Relaxed structures from a DFT study of CH3O adsorbed on Mo(111)

They can include metastable forms and reference structures, such as a clean host or a free molecule. Learned potentials proposed many of the starting structures, and made any amorphous part.

A slab (CH3Mo84O), relaxed in rev-vdW-DF2 with the first 42 atoms held:
89
Lattice="11.7814 0 0 -5.8907 10.203 0 0 0 27.5" pbc="T T F"
Mo 9.257 0.486 6
Mo 1.683 1.943 6
Mo 5.891 3.401 6
Mo -1.683 4.859 6
Mo 2.525 6.316 6
Mo 6.732 7.774 6
Mo -0.841 9.231 6
Mo 6.732 0.972 6.909
Mo -0.841 2.429 6.909
Mo 3.366 3.887 6.909
Mo 7.574 5.344 6.909
Mo 0 6.802 6.909
Mo 4.208 8.26 6.909
Mo -3.366 9.717 6.909
Mo 0 0 7.818
Mo 4.208 1.458 7.818
Mo 8.415 2.915 7.818
Mo 0.842 4.373 7.818
Mo 5.049 5.83 7.818
Mo -2.525 7.288 7.818
Mo 1.683 8.745 7.818
Mo 9.257 0.486 8.727
Mo 1.683 1.943 8.727
Mo 5.891 3.401 8.727
Mo -1.683 4.859 8.727
Mo 2.525 6.316 8.727
Mo 6.732 7.774 8.727
Mo -0.841 9.231 8.727
Mo 6.732 0.972 9.636
Mo -0.841 2.429 9.636
Mo 3.366 3.887 9.636
Mo 7.574 5.344 9.636
Mo 0 6.802 9.636
Mo 4.208 8.26 9.636
Mo -3.366 9.717 9.636
Mo 0 0 10.545
Mo 4.208 1.458 10.545
Mo 8.415 2.915 10.545
Mo 0.842 4.373 10.545
Mo 5.049 5.83 10.545
Mo -2.525 7.288 10.545
Mo 1.683 8.745 10.545
Mo 9.258 0.485 11.467
Mo 1.682 1.946 11.464
Mo 5.889 3.401 11.464
Mo -1.682 4.861 11.466
Mo 2.522 6.321 11.464
Mo 6.735 7.774 11.466
Mo -0.84 9.231 11.468
Mo 6.728 0.966 12.399
Mo -0.837 2.429 12.401
Mo 3.358 3.882 12.396
Mo 7.574 5.341 12.396
Mo -0.008 6.811 12.377
Mo 4.205 8.256 12.395
Mo -3.364 9.709 12.398
Mo 4.203 1.461 13.292
Mo 8.413 2.908 13.29
Mo 0.829 4.391 13.295
Mo 5.045 5.822 13.29
Mo -2.512 7.288 13.304
Mo 1.666 8.736 13.304
Mo 5.887 10.201 13.287
Mo 2.502 6.317 14.247
Mo 9.245 0.48 14.281
Mo 1.677 1.94 14.278
Mo 5.885 3.403 14.286
Mo -1.677 4.864 14.254
Mo 6.735 7.768 14.289
Mo -0.839 9.215 14.302
Mo 6.721 0.975 15.025
Mo -0.828 2.439 15.023
Mo 3.333 3.891 15.026
Mo 7.579 5.331 15.018
Mo 4.203 8.244 15.015
Mo -3.369 9.718 15.024
Mo -0.007 6.797 15.11
Mo 4.196 1.459 15.741
Mo 8.404 2.91 15.738
Mo 5.046 5.829 15.735
Mo 5.882 10.195 15.736
Mo 0.849 4.365 15.802
Mo -2.605 7.298 15.762
Mo 1.732 8.822 15.766
O 0.294 5.959 17.052
H 1.939 7.028 17.788
C 0.986 6.566 18.136
H 0.349 7.337 18.6
H 1.243 5.806 18.893

A slab (CH3Mo84O), relaxed in rev-vdW-DF2 with the first 42 atoms held:
89
Lattice="11.7814 0 0 -5.8907 10.203 0 0 0 27.5" pbc="T T F"
Mo 9.257 0.486 6
Mo 1.683 1.943 6
Mo 5.891 3.401 6
Mo -1.683 4.859 6
Mo 2.525 6.316 6
Mo 6.732 7.774 6
Mo -0.841 9.231 6
Mo 6.732 0.972 6.909
Mo -0.841 2.429 6.909
Mo 3.366 3.887 6.909
Mo 7.574 5.344 6.909
Mo 0 6.802 6.909
Mo 4.208 8.26 6.909
Mo -3.366 9.717 6.909
Mo 0 0 7.818
Mo 4.208 1.458 7.818
Mo 8.415 2.915 7.818
Mo 0.842 4.373 7.818
Mo 5.049 5.83 7.818
Mo -2.525 7.288 7.818
Mo 1.683 8.745 7.818
Mo 9.257 0.486 8.727
Mo 1.683 1.943 8.727
Mo 5.891 3.401 8.727
Mo -1.683 4.859 8.727
Mo 2.525 6.316 8.727
Mo 6.732 7.774 8.727
Mo -0.841 9.231 8.727
Mo 6.732 0.972 9.636
Mo -0.841 2.429 9.636
Mo 3.366 3.887 9.636
Mo 7.574 5.344 9.636
Mo 0 6.802 9.636
Mo 4.208 8.26 9.636
Mo -3.366 9.717 9.636
Mo 0 0 10.545
Mo 4.208 1.458 10.545
Mo 8.415 2.915 10.545
Mo 0.842 4.373 10.545
Mo 5.049 5.83 10.545
Mo -2.525 7.288 10.545
Mo 1.683 8.745 10.545
Mo 9.257 0.486 11.463
Mo 1.684 1.946 11.468
Mo 5.887 3.4 11.464
Mo -1.682 4.859 11.466
Mo 2.524 6.312 11.466
Mo 6.733 7.772 11.464
Mo -0.843 9.234 11.466
Mo 6.729 0.968 12.396
Mo -0.839 2.425 12.401
Mo 3.355 3.871 12.378
Mo 7.565 5.344 12.397
Mo -0.001 6.796 12.395
Mo 4.21 8.248 12.398
Mo -3.367 9.717 12.397
Mo 4.192 1.47 13.304
Mo 8.415 2.919 13.292
Mo 0.851 4.364 13.306
Mo 5.032 5.813 13.296
Mo -2.527 7.284 13.286
Mo 1.684 8.75 13.29
Mo 5.882 10.2 13.29
Mo 2.525 6.301 14.248
Mo 9.249 0.484 14.282
Mo 1.689 1.952 14.307
Mo 5.869 3.399 14.25
Mo -1.678 4.855 14.289
Mo 6.726 7.773 14.277
Mo -0.847 9.236 14.286
Mo 6.731 0.984 15.021
Mo -0.846 2.418 15.027
Mo 7.544 5.349 15.02
Mo 0.008 6.806 15.016
Mo 4.211 8.234 15.023
Mo -3.376 9.707 15.021
Mo 3.36 3.886 15.114
Mo 8.413 2.914 15.738
Mo -2.532 7.282 15.735
Mo 1.668 8.743 15.735
Mo 5.882 10.194 15.741
Mo 4.224 1.359 15.765
Mo 0.759 4.384 15.764
Mo 5.054 5.832 15.801
O 3.942 4.567 17.051
H 5.067 2.986 17.838
C 4.347 3.772 18.159
H 3.463 3.3 18.619
H 4.851 4.402 18.91

A slab (CH3Mo84O), relaxed in rev-vdW-DF2 with the first 42 atoms held:
89
Lattice="11.7814 0 0 -5.8907 10.203 0 0 0 27.5" pbc="T T F"
Mo 9.257 0.486 6
Mo 1.683 1.943 6
Mo 5.891 3.401 6
Mo -1.683 4.859 6
Mo 2.525 6.316 6
Mo 6.732 7.774 6
Mo -0.841 9.231 6
Mo 6.732 0.972 6.909
Mo -0.841 2.429 6.909
Mo 3.366 3.887 6.909
Mo 7.574 5.344 6.909
Mo 0 6.802 6.909
Mo 4.208 8.26 6.909
Mo -3.366 9.717 6.909
Mo 0 0 7.818
Mo 4.208 1.458 7.818
Mo 8.415 2.915 7.818
Mo 0.842 4.373 7.818
Mo 5.049 5.83 7.818
Mo -2.525 7.288 7.818
Mo 1.683 8.745 7.818
Mo 9.257 0.486 8.727
Mo 1.683 1.943 8.727
Mo 5.891 3.401 8.727
Mo -1.683 4.859 8.727
Mo 2.525 6.316 8.727
Mo 6.732 7.774 8.727
Mo -0.841 9.231 8.727
Mo 6.732 0.972 9.636
Mo -0.841 2.429 9.636
Mo 3.366 3.887 9.636
Mo 7.574 5.344 9.636
Mo 0 6.802 9.636
Mo 4.208 8.26 9.636
Mo -3.366 9.717 9.636
Mo 0 0 10.545
Mo 4.208 1.458 10.545
Mo 8.415 2.915 10.545
Mo 0.842 4.373 10.545
Mo 5.049 5.83 10.545
Mo -2.525 7.288 10.545
Mo 1.683 8.745 10.545
Mo 9.259 0.488 11.468
Mo 1.687 1.936 11.462
Mo 5.889 3.402 11.467
Mo -1.691 4.859 11.461
Mo 2.53 6.322 11.462
Mo 6.732 7.774 11.466
Mo -0.841 9.231 11.469
Mo 6.73 0.967 12.406
Mo -0.842 2.425 12.401
Mo 3.362 3.882 12.399
Mo 7.572 5.341 12.403
Mo -0.002 6.794 12.399
Mo 4.207 8.255 12.404
Mo -3.369 9.71 12.405
Mo 0.835 4.368 13.216
Mo 11.774 0.003 13.291
Mo 4.2 1.461 13.291
Mo 8.416 2.911 13.292
Mo 5.042 5.826 13.292
Mo -2.524 7.283 13.292
Mo 1.672 8.741 13.292
Mo 9.241 0.474 14.297
Mo 1.661 1.975 14.283
Mo 5.895 3.399 14.294
Mo -1.653 4.845 14.28
Mo 2.497 6.286 14.274
Mo 6.725 7.771 14.297
Mo -0.854 9.237 14.298
Mo 6.724 0.969 15.028
Mo -0.832 2.442 15.027
Mo 3.338 3.89 15.023
Mo 7.579 5.341 15.019
Mo 0.001 6.774 15.024
Mo 4.193 8.245 15.019
Mo -3.378 9.721 15.02
Mo 4.198 1.456 15.735
Mo 8.403 2.911 15.738
Mo 5.044 5.827 15.737
Mo -2.535 7.284 15.737
Mo 1.671 8.74 15.735
Mo 5.882 10.192 15.736
Mo 0.838 4.376 15.912
O 0.98 4.566 17.765
C 1.407 5.152 18.968
H 1.131 6.22 18.987
H 2.502 5.064 19.063
H 0.928 4.64 19.819

A slab (CH3Mo84O), relaxed in rev-vdW-DF2 with the first 42 atoms held:
89
Lattice="11.7814 0 0 -5.8907 10.203 0 0 0 27.5" pbc="T T F"
Mo 9.257 0.486 6
Mo 1.683 1.943 6
Mo 5.891 3.401 6
Mo -1.683 4.859 6
Mo 2.525 6.316 6
Mo 6.732 7.774 6
Mo -0.841 9.231 6
Mo 6.732 0.972 6.909
Mo -0.841 2.429 6.909
Mo 3.366 3.887 6.909
Mo 7.574 5.344 6.909
Mo 0 6.802 6.909
Mo 4.208 8.26 6.909
Mo -3.366 9.717 6.909
Mo 0 0 7.818
Mo 4.208 1.458 7.818
Mo 8.415 2.915 7.818
Mo 0.842 4.373 7.818
Mo 5.049 5.83 7.818
Mo -2.525 7.288 7.818
Mo 1.683 8.745 7.818
Mo 9.257 0.486 8.727
Mo 1.683 1.943 8.727
Mo 5.891 3.401 8.727
Mo -1.683 4.859 8.727
Mo 2.525 6.316 8.727
Mo 6.732 7.774 8.727
Mo -0.841 9.231 8.727
Mo 6.732 0.972 9.636
Mo -0.841 2.429 9.636
Mo 3.366 3.887 9.636
Mo 7.574 5.344 9.636
Mo 0 6.802 9.636
Mo 4.208 8.26 9.636
Mo -3.366 9.717 9.636
Mo 0 0 10.545
Mo 4.208 1.458 10.545
Mo 8.415 2.915 10.545
Mo 0.842 4.373 10.545
Mo 5.049 5.83 10.545
Mo -2.525 7.288 10.545
Mo 1.683 8.745 10.545
Mo 9.254 0.481 11.465
Mo 1.684 1.942 11.464
Mo 5.89 3.404 11.466
Mo -1.682 4.858 11.463
Mo 2.525 6.319 11.468
Mo 6.729 7.774 11.465
Mo -0.84 9.232 11.466
Mo 6.731 0.966 12.396
Mo -0.839 2.417 12.396
Mo 3.365 3.889 12.398
Mo 7.571 5.34 12.395
Mo 0.001 6.798 12.4
Mo 4.196 8.245 12.378
Mo -3.374 9.716 12.399
Mo 4.206 1.457 13.287
Mo 8.417 2.919 13.291
Mo 0.833 4.369 13.29
Mo 5.034 5.845 13.303
Mo -2.525 7.29 13.29
Mo 1.691 8.737 13.307
Mo 5.874 10.185 13.296
Mo 9.254 0.468 14.249
Mo 6.713 7.777 14.249
Mo 1.679 1.943 14.276
Mo 5.883 3.409 14.289
Mo -1.691 4.856 14.284
Mo 2.523 6.33 14.306
Mo -0.841 9.229 14.285
Mo 6.735 0.979 15.019
Mo -0.84 2.399 15.023
Mo 3.355 3.885 15.022
Mo 7.571 5.359 15.019
Mo -0.011 6.79 15.027
Mo -3.392 9.724 15.019
Mo 4.205 8.257 15.115
Mo 4.201 1.455 15.737
Mo 8.402 2.916 15.736
Mo 0.833 4.361 15.74
Mo -2.532 7.284 15.738
Mo -0.009 0.015 15.801
Mo 5.065 5.758 15.761
Mo 1.574 8.754 15.767
O 4.785 8.94 17.052
H 3.071 9.851 17.836
C 3.937 9.231 18.157
H 3.575 8.291 18.604
H 4.496 9.801 18.918

A slab (CH3Mo84O), relaxed in rev-vdW-DF2 with the first 42 atoms held:
89
Lattice="11.7814 0 0 -5.8907 10.203 0 0 0 27.5" pbc="T T F"
Mo 9.257 0.486 6
Mo 1.683 1.943 6
Mo 5.891 3.401 6
Mo -1.683 4.859 6
Mo 2.525 6.316 6
Mo 6.732 7.774 6
Mo -0.841 9.231 6
Mo 6.732 0.972 6.909
Mo -0.841 2.429 6.909
Mo 3.366 3.887 6.909
Mo 7.574 5.344 6.909
Mo 0 6.802 6.909
Mo 4.208 8.26 6.909
Mo -3.366 9.717 6.909
Mo 0 0 7.818
Mo 4.208 1.458 7.818
Mo 8.415 2.915 7.818
Mo 0.842 4.373 7.818
Mo 5.049 5.83 7.818
Mo -2.525 7.288 7.818
Mo 1.683 8.745 7.818
Mo 9.257 0.486 8.727
Mo 1.683 1.943 8.727
Mo 5.891 3.401 8.727
Mo -1.683 4.859 8.727
Mo 2.525 6.316 8.727
Mo 6.732 7.774 8.727
Mo -0.841 9.231 8.727
Mo 6.732 0.972 9.636
Mo -0.841 2.429 9.636
Mo 3.366 3.887 9.636
Mo 7.574 5.344 9.636
Mo 0 6.802 9.636
Mo 4.208 8.26 9.636
Mo -3.366 9.717 9.636
Mo 0 0 10.545
Mo 4.208 1.458 10.545
Mo 8.415 2.915 10.545
Mo 0.842 4.373 10.545
Mo 5.049 5.83 10.545
Mo -2.525 7.288 10.545
Mo 1.683 8.745 10.545
Mo 9.253 0.491 11.461
Mo 1.684 1.944 11.467
Mo 5.892 3.4 11.472
Mo -1.685 4.865 11.47
Mo 2.527 6.309 11.466
Mo 6.73 7.772 11.468
Mo -0.84 9.233 11.454
Mo 6.731 0.977 12.388
Mo -0.845 2.431 12.4
Mo 3.368 3.87 12.417
Mo 7.576 5.348 12.42
Mo 0 6.791 12.387
Mo 4.208 8.251 12.397
Mo -3.382 9.713 12.355
Mo 11.767 0 13.287
Mo 4.191 1.436 13.308
Mo 8.406 2.927 13.298
Mo 0.844 4.377 13.299
Mo 5.048 5.812 13.307
Mo -2.535 7.311 13.307
Mo 1.692 8.739 13.282
Mo -0.823 9.221 14.175
Mo 9.249 0.493 14.28
Mo 1.676 1.936 14.281
Mo 5.867 3.386 14.302
Mo -1.699 4.881 14.299
Mo 2.524 6.306 14.288
Mo 6.729 7.769 14.287
Mo 6.713 0.96 15.012
Mo -0.847 2.444 15.022
Mo -0.017 6.816 15.018
Mo 4.201 8.245 15.021
Mo -3.441 9.726 15.024
Mo 3.366 3.84 15.053
Mo 7.59 5.371 15.053
Mo 8.399 2.921 15.743
Mo 0.835 4.373 15.745
Mo 1.68 8.743 15.732
Mo 11.673 0.013 15.752
Mo 4.225 1.299 15.79
Mo 5.038 5.813 15.752
Mo -2.45 7.421 15.796
O -2.481 9.532 16.928
C -3.167 9.663 18.188
H 2.267 0.461 18.278
H -3.965 8.905 18.276
H -2.44 9.521 19.004
